Relaxed structures: P63/mmc MoTe2(0001) on P-3m1 SrMg2N2(0001)

1 cell of MoTe2(0001) on 1 of SrMg2N2(0001), with [1-210] along [11-20]; the film is strained by +1.6% and +1.6% in the plane and −1.1% along its normal. The learned potential PET-MAD placed the film on the substrate, for up to three pairs of terminations. DFT then relaxed up to 6 Å on each side of the interface, with the rest of the substrate held and the rest of the film rigid, and the same atoms of each slab alone.

The interface (6 Mg, 4 Mo, 6 N, 3 Sr and 8 Te atoms), relaxed in r2SCAN+rVV10:
27
Lattice="3.6027 0 0 -1.8013 3.12 0 0 0 60.48" pbc="T T F"
Mg 1.801 1.041 7.821
N 0 2.079 8.405
Sr 0.009 0.006 10.175
N 1.803 1.04 11.966
Mg 0 2.08 12.515
Mg 1.801 1.04 14.169
N 0 2.08 14.731
Sr 0 0 16.509
N 1.801 1.04 18.288
Mg 0 2.08 18.849
Mg 1.8 1.04 20.512
N -0.001 2.079 21.06
Sr 1.799 3.119 22.86
N 1.797 1.039 24.573
Mg -0.003 2.078 25.211
Te -0.029 2.076 28.219
Mo 1.771 3.116 29.977
Te -0.03 2.076 31.751
Te 1.771 3.112 35.232
Mo -0.03 2.072 37.011
Te 1.771 3.112 38.789
Te -0.033 2.075 42.281
Mo 1.769 3.115 44.059
Te -0.032 2.074 45.837
Te 1.768 3.108 49.218
Mo -0.036 2.071 50.992
Te 1.768 3.111 52.765

The strained slab of P63/mmc MoTe2(0001) alone (4 Mo and 8 Te atoms), relaxed in r2SCAN+rVV10:
12
Lattice="3.6027 0 0 -1.8013 3.12 0 0 0 38.4" pbc="T T F"
Te -0.045 2.064 6.964
Mo 1.755 3.105 8.737
Te -0.046 2.064 10.512
Te 1.76 3.102 13.904
Mo -0.042 2.062 15.682
Te 1.76 3.102 17.46
Te -0.044 2.064 20.953
Mo 1.757 3.104 22.731
Te -0.044 2.064 24.509
Te 1.756 3.097 27.89
Mo -0.048 2.06 29.663
Te 1.756 3.101 31.436
